Relaxed structures: P63/mmc Ti2InN(0001) on P63/mmc SrIn2P2(0001)

13 cells of Ti2InN(0001) on 7 of SrIn2P2(0001), with [52-70] along [5-4-10]; the film is strained by −1.7% and −1.7% in the plane and +1.2% along its normal. The learned potential PET-MAD placed the film on the substrate, for up to three pairs of terminations. DFT then relaxed up to 6 Å on each side of the interface, with the rest of the substrate held and the rest of the film rigid, and the same atoms of each slab alone.

The interface (68 In, 26 N, 42 P, 21 Sr and 52 Ti atoms), relaxed in r2SCAN+rVV10:
209
Lattice="-2.0538 10.6718 0 -8.2152 -7.1145 0 0 0 51.84" pbc="T T F"
In -8.216 -2.37 6.722
In -4.108 -2.37 6.722
In -6.162 1.188 6.722
In -2.054 1.188 6.722
In -8.216 4.745 6.722
In -4.108 4.745 6.722
In -2.054 8.302 6.722
P -8.215 -4.74 7.934
P -6.161 -1.183 7.934
P -2.054 -1.183 7.934
P -8.215 2.375 7.934
P -4.108 2.375 7.934
P -6.161 5.932 7.934
P -2.054 5.932 7.934
Sr -6.161 -3.556 9.861
Sr -8.215 0.002 9.861
Sr -4.107 0.002 9.861
Sr 0 0.002 9.861
Sr -6.161 3.559 9.861
Sr -2.054 3.559 9.861
Sr -4.107 7.116 9.861
P -8.215 -2.372 11.844
P -4.108 -2.372 11.844
P -6.161 1.186 11.844
P -2.054 1.186 11.844
P -8.215 4.743 11.844
P -4.108 4.743 11.844
P -2.054 8.3 11.844
In -8.215 -4.743 12.978
In -6.161 -1.186 12.978
In -2.054 -1.186 12.978
In -8.215 2.372 12.978
In -4.108 2.372 12.978
In -6.161 5.929 12.978
In -2.054 5.929 12.978
In -8.215 -4.743 15.757
In -6.161 -1.186 15.757
In -2.054 -1.186 15.757
In -8.215 2.372 15.757
In -4.108 2.372 15.757
In -6.161 5.929 15.757
In -2.054 5.929 15.757
P -8.215 -2.372 16.892
P -4.108 -2.372 16.892
P -6.161 1.186 16.892
P -2.054 1.186 16.892
P -8.215 4.743 16.892
P -4.108 4.743 16.892
P -2.054 8.3 16.892
Sr -6.161 -3.557 18.838
Sr -8.215 0 18.838
Sr -4.108 0 18.838
Sr 0 0 18.838
Sr -6.161 3.557 18.838
Sr -2.054 3.557 18.838
Sr -4.108 7.115 18.838
P -8.215 -4.743 20.784
P -6.161 -1.186 20.784
P -2.054 -1.186 20.784
P -8.215 2.372 20.784
P -4.108 2.372 20.784
P -6.161 5.929 20.784
P -2.054 5.929 20.784
In -8.215 -2.372 21.919
In -4.108 -2.372 21.919
In -6.161 1.186 21.919
In -2.054 1.186 21.919
In -8.215 4.743 21.919
In -4.108 4.743 21.919
In -2.054 8.3 21.919
In -8.215 -2.372 24.697
In -4.108 -2.372 24.697
In -6.161 1.186 24.697
In -2.054 1.186 24.697
In -8.215 4.743 24.697
In -4.108 4.743 24.697
In -2.054 8.3 24.697
P -8.215 -4.743 25.832
P -6.161 -1.186 25.832
P -2.054 -1.186 25.832
P -8.215 2.372 25.832
P -4.108 2.372 25.832
P -6.161 5.929 25.832
P -2.054 5.929 25.832
Sr -6.226 3.521 27.747
Sr -6.145 -3.549 27.753
Sr -8.217 -0.014 27.751
Sr -4.118 0.012 27.75
Sr 0 0.003 27.776
Sr -1.986 3.522 27.754
Sr -4.107 7.191 27.754
P -8.198 -2.39 29.618
P -4.094 -2.343 29.614
P -6.184 1.192 29.608
P -2.042 1.195 29.641
P -8.213 4.732 29.636
P -2.062 8.316 29.635
In -8.167 -4.764 30.916
In -6.156 -1.174 30.854
In -2.053 -1.134 30.918
In -8.249 2.352 30.912
In -4.123 1.893 31.067
In -6.588 6.198 31.071
In -1.612 6.177 31.067
P -4.1 4.761 31.545
Ti -4.729 -2.191 33.33
Ti -7.753 -1.887 33.336
Ti -5.982 0.573 33.337
Ti -8.212 -7.093 33.408
Ti -6.448 -4.62 33.441
Ti -3.014 0.305 33.43
Ti -9.004 0.82 33.429
Ti -1.262 2.772 33.468
Ti -4.253 3.053 33.507
Ti -7.246 3.298 33.466
Ti -2.55 5.483 33.506
Ti -5.502 5.747 33.506
Ti -3.799 8.215 33.472
N -7.89 -3.621 34.537
N -3.158 -1.443 34.541
N -6.155 -1.167 34.52
N -1.409 1.022 34.538
N -7.412 1.565 34.537
N -8.681 4.299 34.536
N -2.207 8.961 34.538
N -4.897 -3.887 34.581
N -9.135 -0.896 34.579
N -4.426 1.277 34.581
N -2.682 3.762 34.613
N -5.673 4.033 34.612
N -3.942 6.488 34.614
Ti -8.038 -5.376 35.685
Ti -6.322 -2.892 35.67
Ti -1.563 -0.699 35.687
Ti -4.575 -0.457 35.669
Ti -7.559 -0.161 35.673
Ti -2.822 2.006 35.712
Ti -5.843 2.273 35.705
Ti -8.85 2.57 35.681
Ti -1.073 4.489 35.702
Ti -7.119 5.03 35.713
Ti -2.348 7.241 35.714
Ti -5.378 7.51 35.704
Ti -4.098 4.758 35.753
In -8.203 -7.092 38.099
In -6.465 -4.629 38.099
In -4.728 -2.167 38.099
In -7.729 -1.893 38.099
In -2.99 0.296 38.099
In -5.992 0.57 38.099
In -8.993 0.843 38.099
In -1.252 2.759 38.099
In -4.254 3.032 38.099
In -7.255 3.306 38.099
In -2.516 5.495 38.099
In -5.517 5.769 38.099
In -3.78 8.232 38.099
Ti -8.045 -5.362 40.467
Ti -6.307 -2.899 40.467
Ti -1.567 -0.71 40.467
Ti -4.569 -0.436 40.467
Ti -7.571 -0.163 40.467
Ti -2.831 2.026 40.467
Ti -5.833 2.3 40.467
Ti -8.835 2.574 40.467
Ti -1.093 4.489 40.467
Ti -4.095 4.763 40.467
Ti -7.097 5.036 40.467
Ti -2.357 7.226 40.467
Ti -5.359 7.499 40.467
N -4.886 -3.902 41.6
N -7.888 -3.629 41.6
N -3.148 -1.44 41.6
N -6.15 -1.166 41.6
N -9.152 -0.892 41.6
N -1.41 1.023 41.6
N -4.412 1.297 41.6
N -7.414 1.57 41.6
N -2.674 3.759 41.6
N -5.676 4.033 41.6
N -8.678 4.307 41.6
N -3.938 6.496 41.6
N -2.2 8.959 41.6
Ti -8.202 -7.095 42.729
Ti -6.464 -4.632 42.729
Ti -4.727 -2.169 42.729
Ti -7.728 -1.896 42.729
Ti -2.989 0.293 42.729
Ti -5.99 0.567 42.729
Ti -8.992 0.841 42.729
Ti -1.251 2.756 42.729
Ti -4.253 3.03 42.729
Ti -7.254 3.303 42.729
Ti -2.515 5.493 42.729
Ti -5.516 5.766 42.729
Ti -3.779 8.229 42.729
In -8.043 -5.368 45.197
In -6.306 -2.905 45.197
In -1.566 -0.716 45.197
In -4.568 -0.443 45.197
In -7.569 -0.169 45.197
In -2.83 2.02 45.197
In -5.832 2.294 45.197
In -8.833 2.567 45.197
In -1.092 4.483 45.197
In -4.094 4.756 45.197
In -7.095 5.03 45.197
In -2.356 7.219 45.197
In -5.358 7.493 45.197

The strained slab of P63/mmc Ti2InN(0001) alone (26 In, 26 N and 52 Ti atoms), relaxed in r2SCAN+rVV10:
104
Lattice="-2.0538 10.6718 0 -8.2152 -7.1145 0 0 0 25.6" pbc="T T F"
Ti -8.207 -7.092 6.915
Ti -6.47 -4.629 6.915
Ti -4.732 -2.166 6.914
Ti -7.734 -1.893 6.915
Ti -2.994 0.297 6.914
Ti -5.996 0.57 6.915
Ti -8.997 0.844 6.914
Ti -1.256 2.759 6.915
Ti -4.258 3.033 6.915
Ti -7.26 3.306 6.915
Ti -2.52 5.496 6.915
Ti -5.522 5.769 6.915
Ti -3.784 8.232 6.915
N -4.888 -3.898 8.033
N -7.89 -3.624 8.033
N -3.151 -1.435 8.032
N -6.152 -1.162 8.033
N -9.154 -0.888 8.033
N -1.413 1.028 8.033
N -4.414 1.301 8.033
N -7.416 1.575 8.033
N -2.677 3.764 8.033
N -5.678 4.038 8.033
N -8.68 4.311 8.033
N -3.94 6.5 8.033
N -2.202 8.963 8.033
Ti -8.046 -5.359 9.158
Ti -6.309 -2.896 9.158
Ti -1.569 -0.707 9.158
Ti -4.571 -0.433 9.158
Ti -7.572 -0.16 9.158
Ti -2.833 2.03 9.158
Ti -5.835 2.303 9.158
Ti -8.836 2.577 9.158
Ti -1.095 4.492 9.158
Ti -4.097 4.766 9.158
Ti -7.099 5.039 9.158
Ti -2.359 7.228 9.158
Ti -5.361 7.502 9.158
In -8.205 -7.087 11.559
In -6.468 -4.625 11.559
In -4.73 -2.162 11.559
In -7.731 -1.888 11.559
In -2.992 0.301 11.559
In -5.994 0.574 11.559
In -8.995 0.848 11.559
In -1.254 2.764 11.559
In -4.256 3.037 11.559
In -7.258 3.311 11.559
In -2.518 5.5 11.559
In -5.52 5.774 11.559
In -3.782 8.236 11.559
Ti -8.047 -5.357 13.927
Ti -6.309 -2.894 13.927
Ti -1.569 -0.705 13.927
Ti -4.571 -0.432 13.927
Ti -7.573 -0.158 13.927
Ti -2.833 2.031 13.927
Ti -5.835 2.305 13.927
Ti -8.837 2.578 13.927
Ti -1.095 4.494 13.927
Ti -4.097 4.768 13.927
Ti -7.099 5.041 13.927
Ti -2.359 7.23 13.927
Ti -5.361 7.504 13.927
N -4.888 -3.898 15.06
N -7.89 -3.624 15.06
N -3.15 -1.435 15.06
N -6.152 -1.161 15.06
N -9.154 -0.888 15.06
N -1.412 1.028 15.06
N -4.414 1.301 15.06
N -7.416 1.575 15.06
N -2.676 3.764 15.06
N -5.678 4.038 15.06
N -8.68 4.311 15.06
N -3.94 6.5 15.06
N -2.202 8.963 15.06
Ti -8.204 -7.09 16.189
Ti -6.466 -4.627 16.189
Ti -4.729 -2.165 16.189
Ti -7.73 -1.891 16.189
Ti -2.991 0.298 16.189
Ti -5.992 0.572 16.189
Ti -8.994 0.845 16.189
Ti -1.253 2.761 16.189
Ti -4.255 3.035 16.189
Ti -7.256 3.308 16.189
Ti -2.517 5.497 16.189
Ti -5.519 5.771 16.189
Ti -3.781 8.234 16.189
In -8.045 -5.363 18.657
In -6.308 -2.901 18.657
In -1.568 -0.712 18.657
In -4.57 -0.438 18.657
In -7.571 -0.164 18.657
In -2.832 2.025 18.657
In -5.834 2.298 18.657
In -8.835 2.572 18.657
In -1.094 4.487 18.657
In -4.096 4.761 18.657
In -7.098 5.035 18.657
In -2.358 7.224 18.657
In -5.36 7.498 18.657
